Relaxed point defects in TmNbO4 (C2/c)

Each is one defect in a periodic cell, named by the atoms that it adds and removes. Nearby atoms may have rearranged, and its site needn't be the most stable one. Unless it was free, the lattice is the bulk crystal's, which may come from another functional.

One O vacancy (Nb10O39Tm10, charge +1, atomic moments summing to 0.7 μB), loosely relaxed in r2SCAN:
59
Lattice="7.1293 5.411 3.7506 7.1293 -5.411 3.7506 3.2799 5.411 -7.4935" pbc="T T T"
O 3.886 5.111 -6.266
O 5.767 3.063 -5.006
O 6.14 5.712 -4.829
Tm 7.787 4.027 -4.712
Nb 4.281 4.148 -4.662
O 2.699 3.203 -4.342
O 7.544 2.321 -3.155
O 11.019 7.745 -3.055
Tm 9.592 1.472 -2.919
O 11.455 5.069 -2.947
Nb 6.061 1.228 -2.793
Nb 9.566 6.576 -2.82
O 7.716 5.05 -2.683
O 4.57 2.359 -2.567
O 11.619 2.331 -2.48
O 8.085 7.689 -2.495
O 9.322 3.011 -1.223
O 6.245 0.32 -1.097
O 9.763 5.743 -1.079
Tm 7.759 -1.474 -0.962
Tm 4.35 4.025 -0.936
Tm 11.377 4.016 -0.914
Nb 7.873 4.194 -0.946
Nb 14.898 4.243 -0.879
O 5.96 5.707 -0.834
O 2.385 0.336 -0.737
O 6.394 3.06 -0.681
O 13.013 5.732 -0.736
O 13.434 3.098 -0.606
O 4.138 2.314 0.59
O 11.149 2.306 0.586
O 4.565 -0.334 0.777
O 11.449 -0.304 0.762
O 8.04 5.055 0.778
Tm 6.179 1.404 0.913
Tm 13.173 1.364 0.914
O 15.17 5.093 0.865
Tm 9.645 6.802 0.946
O 7.961 -0.285 0.972
Nb 2.676 1.208 0.959
Nb 9.664 1.23 1.019
O 11.238 5.092 1.112
O 8.171 2.351 1.287
O 9.439 -2.306 2.48
O 5.92 3.089 2.513
O 12.903 3.059 2.474
O 9.881 0.344 2.731
Nb 8.02 -1.128 2.781
Tm 7.946 4.021 2.842
Nb 11.453 4.215 2.813
O 6.165 0.332 2.905
O 6.56 -2.287 3.091
O 9.992 3.089 3.14
O 14.735 2.292 4.35
Nb 13.279 1.145 4.654
Tm 9.8 1.373 4.724
O 11.426 -0.348 4.859
O 11.845 2.305 4.992
O 13.507 0.339 6.407

One Tm vacancy (Nb10O40Tm9, charge -3), loosely relaxed in r2SCAN:
59
Lattice="7.1293 5.411 3.7506 7.1293 -5.411 3.7506 3.2799 5.411 -7.4935" pbc="T T T"
O 4.227 5.034 -6.412
O 5.714 3.089 -5.015
O 6.16 5.786 -4.795
Tm 7.751 3.995 -4.651
Nb 4.26 4.248 -4.676
O 2.824 3.049 -4.421
O 11.027 7.73 -3.165
O 7.427 2.475 -3.018
O 11.417 5.099 -2.986
O 4.555 5.029 -2.927
Nb 6.153 1.187 -2.82
Nb 9.56 6.613 -2.808
O 11.693 2.474 -2.593
O 7.704 5.099 -2.629
O 4.612 2.258 -2.45
O 8.094 7.731 -2.449
O 9.801 5.749 -1.099
O 6.237 0.36 -1.041
O 9.354 3.095 -1.017
Tm 11.372 3.995 -0.965
Tm 7.896 -1.347 -0.939
Tm 4.355 3.996 -0.936
Nb 7.885 4.178 -0.92
Nb 14.863 4.247 -0.94
O 2.476 0.359 -0.831
O 12.961 5.788 -0.821
O 9.546 0.208 -0.678
O 13.409 3.089 -0.601
O 6.374 3.131 -0.509
O 4.098 2.257 0.578
O 11.197 2.286 0.64
O 4.549 -0.379 0.812
O 14.892 5.034 0.795
O 8.12 5.065 0.784
Nb 2.557 1.188 0.949
Nb 9.662 1.225 0.9
Tm 9.722 6.785 0.919
Tm 6.117 1.374 0.96
Tm 13.201 1.385 0.976
O 7.721 -0.345 1.092
O 11.293 5.033 1.066
O 8.157 2.286 1.319
O 9.466 -2.281 2.387
O 5.889 3.047 2.549
O 12.963 3.115 2.52
O 9.893 0.362 2.62
Nb 7.956 -1.232 2.797
Tm 7.945 4.062 2.816
Nb 11.486 4.239 2.814
O 6.489 -2.316 2.896
O 6.042 0.337 2.977
O 13.075 0.362 3.008
O 10.009 3.115 3.108
O 14.813 2.285 4.309
Nb 13.308 1.225 4.729
Tm 9.769 1.384 4.653
O 11.286 -0.382 4.805
O 11.773 2.286 4.991
O 13.425 0.206 6.306

One Nb vacancy (Nb9O40Tm10, charge -5), loosely relaxed in r2SCAN:
59
Lattice="7.1293 5.411 3.7506 7.1293 -5.411 3.7506 3.2799 5.411 -7.4935" pbc="T T T"
O 4.137 5.218 -6.439
Nb 4.141 3.996 -4.929
O 6.245 5.858 -4.885
O 5.83 3.149 -4.762
Tm 7.862 4.103 -4.66
O 2.643 3.036 -4.305
O 7.573 2.364 -3.106
O 4.323 4.944 -3.068
O 11.635 5.067 -2.903
Nb 6.069 1.295 -2.815
Tm 9.56 1.397 -2.809
O 7.905 8.098 -2.827
O 11.22 8.1 -2.789
O 7.486 5.066 -2.713
O 11.548 2.364 -2.507
O 4.514 2.27 -2.417
O 9.305 3.049 -1.286
O 6.225 0.362 -1.088
Tm 7.829 -1.443 -1.011
Tm 11.261 4.102 -0.956
Nb 7.97 4.368 -1.013
O 9.497 0.246 -0.919
O 13.294 3.149 -0.853
Tm 4.356 4.023 -0.936
O 9.573 5.575 -0.882
O 2.491 0.361 -0.785
Nb 14.983 3.994 -0.688
O 12.875 5.86 -0.733
O 6.476 3.145 -0.614
O 11.154 2.239 0.531
O 4.198 2.269 0.546
O 4.602 -0.358 0.789
O 14.985 5.218 0.821
Nb 9.761 1.001 0.88
Nb 2.643 1.295 0.941
Tm 6.284 1.379 0.939
Tm 13.261 1.451 0.863
O 7.851 5.045 0.887
Tm 9.558 6.788 0.938
O 7.993 -0.367 0.989
O 11.241 5.055 1.087
O 8.358 2.231 1.307
O 6.073 3.034 2.432
O 9.366 -2.267 2.492
O 12.902 3.113 2.452
O 9.975 0.384 2.717
O 6.269 0.163 2.758
Nb 11.486 4.275 2.813
Nb 7.873 -1.041 2.89
O 12.995 0.385 2.912
Tm 8.015 3.968 2.886
O 6.539 -2.362 3.165
O 10.071 3.113 3.174
O 14.613 2.231 4.321
Nb 13.21 1.001 4.748
Tm 9.71 1.45 4.764
O 11.52 -0.468 4.945
O 11.817 2.238 5.1
O 13.477 0.245 6.546

One Nb vacancy (Nb9O40Tm10, charge -4, atomic moments summing to 0.8 μB), loosely relaxed in r2SCAN:
59
Lattice="7.1293 5.411 3.7506 7.1293 -5.411 3.7506 3.2799 5.411 -7.4935" pbc="T T T"
O 4.122 5.219 -6.459
Nb 4.165 4.033 -4.917
O 6.237 5.844 -4.899
O 5.834 3.168 -4.833
Tm 7.867 4.089 -4.667
O 2.674 3.048 -4.314
O 7.57 2.305 -3.139
O 4.368 4.974 -3.084
O 11.647 5.054 -2.886
Nb 6.076 1.244 -2.792
Tm 9.574 1.398 -2.802
O 11.195 8.106 -2.831
O 7.477 5.02 -2.707
O 7.925 7.944 -2.698
O 4.539 2.271 -2.454
O 11.601 2.355 -2.447
O 9.305 3.028 -1.273
O 6.261 0.346 -1.062
Tm 4.349 4 -0.978
Nb 7.969 4.348 -0.998
Tm 7.853 -1.411 -0.932
O 9.505 0.262 -0.902
Tm 11.276 4.09 -0.934
Nb 14.947 4.14 -0.866
O 9.59 5.552 -0.866
O 2.482 0.346 -0.817
O 12.934 5.835 -0.748
O 6.455 3.136 -0.622
O 13.357 3.159 -0.627
O 4.173 2.312 0.591
O 11.129 2.261 0.571
O 4.577 -0.346 0.769
O 15.007 5.106 0.821
Nb 9.705 1.052 0.894
Nb 2.649 1.25 0.903
Tm 13.156 1.326 0.876
O 7.833 5.072 0.878
Tm 9.585 6.788 0.927
O 7.989 -0.346 1.005
Tm 6.249 1.389 0.95
O 11.306 5.066 1.1
O 8.3 2.264 1.305
O 12.95 3.101 2.428
O 9.381 -2.271 2.494
O 6.007 3.063 2.451
O 9.954 0.384 2.697
O 6.269 0.157 2.761
Nb 11.504 4.23 2.808
Nb 7.882 -1.04 2.906
O 12.986 0.38 2.925
Tm 7.988 3.97 2.889
O 10.055 3.106 3.13
O 6.557 -2.372 3.172
O 14.66 2.279 4.335
Nb 13.247 1.085 4.712
Tm 9.671 1.488 4.753
O 11.459 -0.413 4.895
O 11.824 2.286 5.039
O 13.42 0.291 6.507

One interstitial O atom (Nb10O41Tm10, charge -3, atomic moments summing to 0.9 μB), loosely relaxed in r2SCAN:
61
Lattice="7.1293 5.411 3.7506 7.1293 -5.411 3.7506 3.2799 5.411 -7.4935" pbc="T T T"
O 4.009 5.11 -6.406
O 5.664 3.083 -4.9
O 6.105 5.729 -4.859
Tm 7.737 4.04 -4.727
Nb 4.253 4.291 -4.666
O 2.843 3.096 -4.32
O 7.522 2.318 -3.145
O 10.962 7.692 -3.112
O 11.318 5.047 -2.953
O 4.477 5.038 -2.874
Nb 6.093 1.171 -2.817
Tm 9.581 1.411 -2.754
Nb 9.533 6.543 -2.824
O 7.652 5.079 -2.687
O 11.65 2.364 -2.612
O 8.127 7.727 -2.493
O 4.598 2.221 -2.408
O 9.287 3.151 -1.332
O 6.413 0.424 -1.098
Tm 11.37 4.006 -0.967
Nb 14.89 4.256 -0.953
O 9.716 5.737 -1.042
Tm 7.961 -1.354 -0.913
Tm 4.347 4.002 -0.913
Nb 7.847 4.278 -0.926
O 9.506 0.321 -0.776
O 2.373 0.414 -0.817
O 6.112 5.709 -0.772
O 12.98 5.727 -0.801
O 6.421 3.109 -0.58
O 13.468 3.104 -0.647
O 11.22 2.142 0.063
O 4.16 2.302 0.616
O 4.611 -0.349 0.727
O 8.075 5.073 0.833
O 15.098 5.08 0.781
Nb 2.678 1.179 0.893
Tm 6.224 1.37 0.918
Tm 9.692 6.767 0.948
Nb 9.807 1.192 1.045
Tm 13.065 1.471 1.035
O 7.729 -0.372 1.093
O 11.248 4.879 1.152
O 8.272 2.307 1.383
O 9.483 -2.387 2.476
O 11.149 1.92 2.465
O 5.925 3.115 2.452
O 13.163 3.195 2.484
O 9.682 0.09 2.749
Nb 8.014 -1.245 2.784
Tm 7.922 4.058 2.833
O 6.015 0.357 2.916
Nb 11.439 3.954 2.856
O 6.476 -2.312 3.139
O 9.769 3.426 3.645
O 14.841 2.328 4.4
Tm 9.828 1.431 4.543
Nb 13.325 1.213 4.703
O 11.419 -0.303 4.803
O 11.82 2.367 5.029
O 13.466 0.371 6.453

One interstitial Tm atom (Nb10O40Tm11, charge +2, atomic moments summing to 1 μB), loosely relaxed in r2SCAN:
61
Lattice="7.1293 5.411 3.7506 7.1293 -5.411 3.7506 3.2799 5.411 -7.4935" pbc="T T T"
O 4.017 5.179 -6.396
O 5.759 3.138 -5.002
O 6.028 5.787 -4.857
Tm 7.746 4.079 -4.672
Nb 4.28 4.247 -4.71
O 2.798 3.14 -4.346
O 11.006 7.808 -3.014
O 7.474 2.46 -2.924
O 11.473 5.18 -2.944
Tm 9.535 1.493 -2.755
O 7.681 5.183 -2.757
Nb 6.059 1.164 -2.728
Nb 9.579 6.584 -2.701
O 11.613 2.395 -2.57
O 4.592 2.289 -2.47
O 8.141 7.74 -2.471
O 9.352 3.231 -1.165
Tm 11.592 4.071 -1.132
Nb 7.63 4.17 -1.124
Tm 7.904 -1.396 -0.962
O 6.258 0.292 -0.982
O 2.389 0.338 -0.908
Tm 4.306 4.015 -0.885
Nb 14.876 4.337 -0.921
O 5.957 5.701 -0.864
O 9.822 5.751 -0.942
O 9.454 0.295 -0.84
O 13.06 5.83 -0.782
O 6.286 3.014 -0.571
O 13.463 3.14 -0.581
O 11.049 2.247 0.581
O 4.069 2.33 0.625
O 7.839 4.972 0.746
O 11.514 -0.363 0.805
O 15.056 5.162 0.827
O 4.524 -0.225 0.91
Nb 2.632 1.171 0.852
Tm 13.177 1.417 0.892
Nb 9.669 0.926 0.952
Tm 6.162 1.416 1.012
Tm 9.674 3.915 0.96
Tm 9.671 7.005 0.951
O 7.824 -0.364 1.099
O 11.509 4.974 1.152
O 8.29 2.247 1.327
O 9.413 -2.275 2.501
O 13.056 3.011 2.474
O 5.88 3.139 2.484
O 9.884 0.291 2.744
Nb 7.933 -1.164 2.863
O 6.182 0.375 3.011
Tm 7.75 4.068 3.037
Nb 11.713 4.17 3.027
O 9.989 3.226 3.077
O 6.454 -2.272 3.158
O 14.75 2.289 4.376
Nb 13.281 1.165 4.632
Tm 9.807 1.494 4.658
O 11.415 -0.248 4.825
O 11.868 2.459 4.834
O 13.414 0.417 6.435

One interstitial Nb atom (Nb11O40Tm10, charge +5), loosely relaxed in r2SCAN:
61
Lattice="7.1293 5.411 3.7506 7.1293 -5.411 3.7506 3.2799 5.411 -7.4935" pbc="T T T"
O 4.153 5.064 -6.394
O 6.119 5.584 -4.875
O 5.749 2.878 -4.794
Tm 7.745 3.983 -4.707
Nb 4.256 4.117 -4.721
Tm 6.216 6.639 -3.065
O 11.099 7.727 -3.095
O 7.633 2.377 -3.031
O 11.502 4.986 -3.007
Nb 6.089 1.329 -2.948
Tm 9.567 1.317 -2.828
Nb 9.561 6.656 -2.822
O 11.502 2.362 -2.613
O 7.617 4.993 -2.63
O 8.025 7.736 -2.556
O 4.578 2.332 -2.457
O 9.716 5.659 -1.18
O 6.172 0.533 -1.107
Tm 7.839 -1.382 -1.006
Nb 4.367 -0.417 -0.958
O 9.394 2.873 -0.982
O 9.395 0.228 -0.945
Tm 4.353 4.025 -0.944
Tm 11.375 3.971 -0.941
Nb 7.959 4.149 -0.938
Nb 14.863 4.112 -0.919
O 2.55 0.54 -0.791
O 13.368 2.882 -0.825
O 9.87 8.431 -0.763
O 12.975 5.588 -0.742
O 6.4 3.24 -0.554
O 4.133 2.359 0.584
O 11.42 -0.378 0.707
Nb 9.51 1.156 0.685
O 14.968 5.077 0.745
O 11.224 2.195 0.796
O 7.931 5.17 0.752
Tm 9.659 6.889 0.821
O 4.641 -0.177 0.923
O 11.155 5.195 0.934
Nb 2.641 1.314 1.049
Tm 6.18 1.482 1.031
O 7.91 -0.241 1.09
O 8.246 2.367 1.305
O 9.441 -2.167 2.398
O 12.793 3.438 2.424
O 5.977 3.027 2.608
O 10.064 0.678 2.679
O 6.453 -2.53 2.826
Nb 7.887 -1.256 2.787
Nb 11.469 2.071 2.804
Tm 8.006 4.031 2.848
O 12.889 0.677 2.935
O 6.125 0.248 3.026
O 10.176 3.446 3.193
O 14.73 2.367 4.29
O 11.739 2.197 4.816
O 11.512 -0.377 4.906
Tm 9.622 1.22 4.936
Nb 13.459 1.167 4.907
O 13.58 0.233 6.534

One interstitial Nb atom (Nb11O40Tm10, charge +4, atomic moments summing to 0.9 μB), loosely relaxed in r2SCAN:
61
Lattice="7.1293 5.411 3.7506 7.1293 -5.411 3.7506 3.2799 5.411 -7.4935" pbc="T T T"
O 4.154 5.063 -6.401
O 6.12 5.629 -4.874
O 5.728 2.952 -4.849
Tm 7.737 3.988 -4.721
Nb 4.244 4.172 -4.691
O 2.757 3.044 -4.473
O 7.602 2.364 -3.094
Tm 6.246 6.713 -3.079
O 11.085 7.72 -3.118
O 11.426 5.008 -2.953
Nb 6.068 1.316 -2.914
Tm 9.558 1.341 -2.79
Nb 9.581 6.627 -2.818
O 7.638 5.039 -2.661
O 11.526 2.359 -2.59
O 8.074 7.755 -2.56
O 4.581 2.378 -2.49
O 6.176 0.505 -1.101
O 9.362 2.987 -1.126
O 9.706 5.705 -1.126
Tm 7.853 -1.386 -0.994
O 9.46 0.227 -0.909
Tm 4.353 3.989 -0.921
Tm 11.368 3.978 -0.916
Nb 7.944 4.202 -0.95
Nb 14.889 4.15 -0.908
O 2.553 0.468 -0.795
O 13.394 2.954 -0.795
O 12.991 5.625 -0.745
O 6.407 3.216 -0.583
O 4.125 2.353 0.591
O 11.199 2.235 0.702
O 11.457 -0.34 0.771
Nb 9.516 1.063 0.809
O 14.992 5.088 0.775
O 7.929 5.158 0.773
O 4.624 -0.166 0.901
Tm 9.665 6.884 0.855
Nb 2.637 1.281 0.999
Tm 6.183 1.488 1.003
O 11.217 5.243 0.969
O 7.852 -0.288 1.077
O 8.274 2.357 1.289
O 9.419 -2.209 2.43
O 12.808 3.364 2.443
O 5.989 3.06 2.564
Nb 11.41 1.915 2.694
O 6.462 -2.494 2.848
Nb 7.891 -1.234 2.819
O 9.935 0.501 2.767
Tm 8.012 4.039 2.833
Nb 11.534 4.837 2.803
O 12.891 0.623 2.922
O 6.127 0.269 2.998
O 10.175 3.355 3.156
O 14.735 2.346 4.275
O 11.749 2.21 4.809
O 11.522 -0.364 4.903
Nb 13.422 1.197 4.902
Tm 9.643 1.263 4.926
O 13.575 0.273 6.54

O in place of one Tm atom (Nb10O41Tm9, charge +1), loosely relaxed in r2SCAN:
60
Lattice="7.1293 5.411 3.7506 7.1293 -5.411 3.7506 3.2799 5.411 -7.4935" pbc="T T T"
O 4.281 5.016 -6.43
O 5.72 3.021 -4.919
O 6.172 5.759 -4.824
Tm 7.772 4.023 -4.654
Nb 4.266 4.219 -4.692
O 2.833 3.017 -4.426
O 9.063 0.707 -3.591
O 11.033 7.74 -3.109
O 7.467 2.481 -2.973
O 4.501 5.063 -2.964
Nb 6.061 1.275 -2.859
O 11.423 5.104 -2.922
Nb 9.561 6.615 -2.78
O 7.699 5.095 -2.635
O 4.549 2.304 -2.455
O 11.652 2.403 -2.479
O 8.096 7.786 -2.505
Nb 14.769 3.902 -1.326
O 6.36 0.276 -1.231
O 9.282 3.073 -0.95
Tm 4.307 4.039 -1.014
O 9.696 5.714 -1.048
Tm 7.947 -1.363 -0.916
Tm 11.284 3.996 -0.924
Nb 7.843 4.202 -0.916
O 9.563 0.203 -0.753
O 2.496 0.342 -0.843
O 13.101 5.714 -0.779
O 6.332 3.092 -0.578
O 13.329 3.131 -0.456
O 15.35 5.058 0.488
O 4.593 -0.297 0.734
O 11.171 2.329 0.73
O 7.852 5.166 0.838
Nb 2.5 1.148 0.942
Nb 9.667 1.196 0.868
Tm 6.181 1.364 0.927
Tm 13.18 1.372 0.926
O 4.079 2.437 0.897
Tm 9.677 6.783 0.947
O 7.753 -0.31 1.066
O 11.303 5.064 1.075
O 8.197 2.311 1.308
O 9.45 -2.331 2.524
O 6.023 3.08 2.49
O 9.849 0.35 2.616
O 12.977 2.986 2.73
Nb 7.97 -1.174 2.82
Tm 8.048 3.998 2.828
Nb 11.511 4.22 2.798
O 13.058 0.36 2.907
O 6.517 -2.254 2.978
O 6.068 0.383 2.982
O 10.06 3.109 3.195
O 14.861 2.398 4.352
Nb 13.325 1.362 4.483
O 11.392 -0.304 4.721
Tm 9.77 1.379 4.684
O 11.813 2.261 5.101
O 13.513 0.366 6.439

O in place of one Tm atom (Nb10O41Tm9, charge -1), loosely relaxed in r2SCAN:
60
Lattice="7.1293 5.411 3.7506 7.1293 -5.411 3.7506 3.2799 5.411 -7.4935" pbc="T T T"
O 4.229 4.988 -6.419
O 5.707 3.039 -4.984
O 6.155 5.726 -4.798
Nb 4.233 4.202 -4.69
Tm 7.692 4.004 -4.644
O 2.804 3 -4.458
O 9.575 1.676 -3.858
O 11.025 7.682 -3.169
O 7.342 2.565 -2.905
O 4.437 5.021 -2.941
O 11.456 5.083 -2.923
Nb 6.121 1.202 -2.807
Nb 9.559 6.58 -2.77
O 7.727 5.11 -2.65
O 11.712 2.418 -2.511
O 8.091 7.739 -2.545
O 4.555 2.231 -2.439
O 6.242 0.311 -1.067
O 9.748 5.7 -1.062
Tm 7.91 -1.348 -1.011
O 9.315 3.06 -0.954
Nb 7.829 4.118 -0.974
Tm 4.339 3.948 -0.916
Tm 11.328 3.964 -0.935
Nb 14.788 4.207 -0.928
O 5.88 5.708 -0.898
O 2.502 0.308 -0.839
O 12.978 5.754 -0.796
O 9.518 0.199 -0.732
O 13.362 3.065 -0.58
O 6.33 3.085 -0.496
O 4.091 2.27 0.654
O 11.182 2.267 0.673
O 14.977 5.09 0.725
O 4.574 -0.39 0.815
O 7.871 5.085 0.77
Nb 2.555 1.148 0.948
Nb 9.672 1.175 0.858
Tm 13.186 1.353 0.907
Tm 9.691 6.744 0.927
Tm 6.122 1.376 0.965
O 7.721 -0.385 1.077
O 11.289 4.992 1.082
O 8.183 2.233 1.343
O 9.404 -2.354 2.451
O 5.956 3.228 2.503
O 12.958 2.996 2.619
O 9.78 0.262 2.652
Nb 8.081 -1.106 2.805
Tm 8.028 4.012 2.829
Nb 11.502 4.213 2.828
O 6.128 0.265 2.988
O 6.494 -2.369 3.137
O 10.049 3.066 3.164
O 14.838 2.336 4.247
Nb 13.323 1.282 4.444
Tm 9.791 1.371 4.703
O 11.433 -0.321 4.83
O 11.856 2.271 5.078
O 13.809 0.711 6.37

O in place of one Tm atom (Nb10O41Tm9, charge -3), loosely relaxed in r2SCAN:
60
Lattice="7.1293 5.411 3.7506 7.1293 -5.411 3.7506 3.2799 5.411 -7.4935" pbc="T T T"
O 4.271 5.035 -6.387
O 5.707 3.083 -4.963
O 6.148 5.786 -4.749
Tm 7.728 4.009 -4.608
Nb 4.297 4.284 -4.628
O 2.878 3.081 -4.432
O 11.023 7.746 -3.16
O 7.477 2.437 -3.034
O 11.364 5.101 -2.99
O 4.585 5.024 -2.855
Nb 6.171 1.185 -2.827
Nb 9.53 6.667 -2.826
O 11.652 2.475 -2.602
O 7.664 5.093 -2.571
O 4.654 2.261 -2.391
O 8.036 7.735 -2.391
O 6.281 0.343 -1.053
O 9.807 5.787 -1.117
Tm 7.951 -1.288 -0.976
O 9.321 3.086 -0.952
Tm 11.312 4.002 -0.957
Nb 14.721 4.081 -0.968
Tm 4.367 4.008 -0.885
O 2.562 0.37 -0.792
Nb 7.88 4.23 -0.838
O 12.867 5.782 -0.788
O 9.596 0.255 -0.675
O 13.257 3.005 -0.506
O 6.377 3.161 -0.453
O 4.095 2.25 0.664
O 14.911 5.008 0.691
O 4.573 -0.387 0.845
O 11.164 2.319 0.773
O 8.262 5.108 0.818
Nb 9.608 1.282 0.914
Tm 9.786 6.804 0.925
Nb 2.533 1.192 0.99
Tm 6.108 1.371 0.986
O 7.774 -0.25 1.069
Tm 13.16 1.362 1.077
O 11.316 5.011 1.099
O 8.115 2.351 1.37
O 9.489 -2.261 2.413
O 6.498 -2.191 2.634
O 9.848 0.395 2.626
O 5.793 2.907 2.682
Nb 8.016 -1.153 2.767
O 12.963 3.053 2.769
Tm 7.976 4.111 2.847
Nb 11.47 4.243 2.853
O 6.018 0.326 3.002
O 13.073 0.399 3.135
O 9.997 3.136 3.176
O 14.987 2.385 4.215
Tm 9.724 1.355 4.696
Nb 13.39 1.519 4.71
O 10.973 -0.574 4.828
O 11.699 2.215 5.111
O 13.23 -0.19 5.819
O 13.983 0.836 6.558

O in place of one Tm atom (Nb10O41Tm9, charge -5), relaxed in r2SCAN:
60
Lattice="7.1293 5.411 3.7506 7.1293 -5.411 3.7506 3.2799 5.411 -7.4935" pbc="T T T"
O 4.233 4.965 -6.408
O 5.783 3.059 -4.984
O 6.165 5.777 -4.817
Nb 4.322 4.202 -4.652
Tm 7.882 3.923 -4.535
O 2.897 3.018 -4.35
O 10.96 7.627 -3.15
O 7.468 2.416 -2.952
O 11.709 5.145 -2.99
O 9.64 4.149 -2.932
O 4.658 4.954 -2.929
Nb 6.16 1.138 -2.788
Nb 9.578 6.338 -2.815
O 11.648 2.388 -2.629
O 7.49 5.115 -2.596
O 8.18 7.608 -2.47
O 4.627 2.215 -2.393
Tm 11.247 3.915 -1.089
O 6.285 0.319 -1.019
Nb 7.923 4.127 -0.956
O 9.795 5.673 -0.982
Tm 7.974 -1.433 -0.921
Tm 4.328 4.032 -0.929
Nb 14.809 4.224 -0.944
O 2.425 0.321 -0.844
O 12.992 5.792 -0.784
O 9.291 2.89 -0.697
O 9.578 0.151 -0.647
O 13.354 3.071 -0.63
O 6.379 3.153 -0.517
O 4.073 2.227 0.541
O 11.226 2.258 0.671
O 4.509 -0.411 0.78
O 8.072 4.972 0.784
O 14.898 4.968 0.82
Nb 2.559 1.129 0.929
Tm 6.086 1.347 0.925
Nb 9.619 1.264 0.88
Tm 13.211 1.383 1.003
Tm 9.744 6.749 0.953
O 7.749 -0.438 1.138
O 11.323 4.993 1.09
O 8.054 2.179 1.451
O 9.409 -2.262 2.437
O 6.513 -2.562 2.505
O 5.825 3.05 2.475
O 13.021 3.111 2.516
O 10.027 0.433 2.559
O 5.998 0.334 2.84
Tm 7.865 3.987 2.829
Nb 11.49 4.161 2.812
Nb 7.839 -1.291 2.904
O 12.993 0.404 3.053
O 9.95 3.112 3.068
O 14.915 2.149 4.147
Tm 9.781 1.407 4.625
O 11.235 -0.415 4.817
Nb 13.344 1.256 4.759
O 11.748 2.286 4.882
O 13.398 0.175 6.31

O in place of one Tm atom (Nb10O41Tm9, charge -2, atomic moments summing to 0.9 μB), loosely relaxed in r2SCAN:
60
Lattice="7.1293 5.411 3.7506 7.1293 -5.411 3.7506 3.2799 5.411 -7.4935" pbc="T T T"
O 4.238 5.004 -6.417
O 5.712 3.061 -4.98
O 6.129 5.751 -4.771
Nb 4.274 4.242 -4.662
Tm 7.717 4.015 -4.606
O 2.868 3.016 -4.471
O 11.026 7.712 -3.171
O 7.449 2.434 -3.021
O 4.528 5.011 -2.889
O 11.377 5.109 -2.947
Nb 6.156 1.172 -2.808
Nb 9.551 6.631 -2.76
O 11.664 2.443 -2.562
O 7.684 5.079 -2.577
O 8.058 7.746 -2.469
O 4.615 2.235 -2.407
Tm 7.952 -1.289 -0.976
O 6.248 0.312 -1.032
O 9.76 5.721 -1.05
O 9.323 3.067 -0.933
Tm 4.347 3.969 -0.897
Tm 11.316 3.974 -0.946
Nb 14.725 4.13 -0.937
Nb 7.876 4.19 -0.86
O 2.536 0.32 -0.809
O 12.906 5.748 -0.779
O 9.584 0.218 -0.692
O 13.301 2.996 -0.551
O 6.369 3.123 -0.5
O 4.095 2.24 0.662
O 11.187 2.288 0.745
O 4.563 -0.387 0.841
O 14.878 5.01 0.75
O 8.025 5.152 0.833
Nb 9.647 1.223 0.908
Tm 9.754 6.779 0.948
Nb 2.539 1.173 0.975
Tm 13.173 1.335 0.983
Tm 6.124 1.388 0.978
O 7.762 -0.269 1.092
O 11.309 4.98 1.113
O 8.167 2.321 1.345
O 9.463 -2.31 2.458
O 5.914 3.154 2.53
O 9.844 0.351 2.645
O 6.986 -4.322 2.803
Nb 8.033 -1.14 2.798
O 12.976 2.981 2.765
Tm 8.024 4.013 2.843
O 6.484 -2.134 2.871
Nb 11.489 4.225 2.865
O 13.043 0.344 3.026
O 5.985 0.431 3.007
O 10.023 3.096 3.178
O 14.979 2.437 4.238
Nb 13.376 1.507 4.484
Tm 9.757 1.35 4.711
O 11.101 -0.506 4.835
O 11.772 2.268 5.075
O 13.125 0.229 6.11

O in place of one Tm atom (Nb10O41Tm9, charge -4, atomic moments summing to 0.9 μB), loosely relaxed in r2SCAN:
60
Lattice="7.1293 5.411 3.7506 7.1293 -5.411 3.7506 3.2799 5.411 -7.4935" pbc="T T T"
O 4.219 4.959 -6.388
O 5.747 3.043 -5.011
O 6.198 5.734 -4.799
Tm 7.778 3.934 -4.647
Nb 4.297 4.204 -4.637
O 2.862 3.041 -4.357
O 10.966 7.621 -3.152
O 7.484 2.418 -3.02
O 11.728 5.061 -3.019
O 9.929 4.211 -2.886
O 4.663 4.958 -2.914
Nb 6.172 1.155 -2.806
Nb 9.561 6.395 -2.801
O 7.62 5.05 -2.594
O 11.661 2.343 -2.543
O 8.153 7.607 -2.458
O 4.628 2.224 -2.421
O 6.276 0.329 -1.039
Tm 11.296 3.912 -0.997
Nb 14.809 4.228 -0.955
O 9.835 5.72 -0.992
Tm 7.948 -1.408 -0.946
Tm 4.313 4.015 -0.927
Nb 7.854 4.159 -0.867
O 2.422 0.314 -0.831
O 12.968 5.771 -0.791
O 9.267 2.96 -0.71
O 9.574 0.181 -0.631
O 13.382 3.052 -0.599
O 6.347 3.122 -0.512
O 4.065 2.228 0.552
O 11.234 2.265 0.685
O 4.508 -0.422 0.768
O 8.085 5.019 0.829
O 14.906 4.978 0.802
Nb 2.562 1.113 0.943
Tm 6.071 1.336 0.934
Nb 9.614 1.294 0.884
Tm 13.221 1.344 0.998
Tm 9.746 6.749 0.956
O 7.704 -0.423 1.087
O 11.309 4.986 1.096
O 8.04 2.202 1.431
O 9.406 -2.295 2.424
O 6.465 -2.524 2.527
O 5.83 3.051 2.497
O 13.016 3.088 2.517
O 9.96 0.393 2.55
Nb 7.854 -1.296 2.799
Tm 7.867 4.005 2.849
Nb 11.482 4.139 2.801
O 5.993 0.309 2.868
O 13.064 0.357 3.049
O 9.939 3.088 3.052
O 14.902 2.182 4.176
Tm 9.778 1.396 4.625
O 11.225 -0.406 4.8
Nb 13.338 1.273 4.756
O 11.727 2.292 4.855
O 13.385 0.194 6.296
